Relaxed surfaces of Al2Te2Se (Cc)

Miller indices refer to the conventional cell with roughly a = 12.4 Å, b = 7.1 Å, c = 7.9 Å, beta = 121.4°. A slab's termination, or an adsorbate's site, needn't be the most stable one. Unless it was free, the lattice is the bulk crystal's, which may come from another functional.

A (010) slab (12 Al, 6 Se and 12 Te atoms), relaxed in r2SCAN+rVV10 with the first 18 atoms held:
30
Lattice="7.9432 0 0 -1.5758 10.621 0 0 0 27.2639" pbc="T T F"
Se 2.863 3.21 10.698
Te -0.87 10.433 10.674
Te 4.944 6.818 10.832
Al 1.331 8.963 10.86
Te 5.732 1.507 12.889
Al 2.119 3.653 12.86
Te -0.082 5.123 13.046
Se 2.075 8.521 13.022
Al 6.311 10.596 13.215
Al 2.34 10.596 14.049
Te 3.89 5.123 14.218
Se 6.047 8.521 14.242
Te 1.76 1.507 14.375
Al 6.091 3.653 14.404
Te 0.972 6.818 16.432
Al 5.303 8.963 16.403
Se 6.835 3.21 16.566
Te 3.102 10.433 16.59
Te 3.506 4.933 7.098
Al 5.442 5.228 8.565
Se 7.168 3.788 9.002
Te 1.006 7.026 9.245
Al 2.948 5.292 9.675
Al -0.717 5.477 10.614
Al 3.255 5.477 16.649
Al 6.919 5.292 17.589
Te 4.978 7.026 18.019
Se 3.197 3.788 18.262
Al 1.47 5.228 18.699
Te -0.465 4.933 20.166
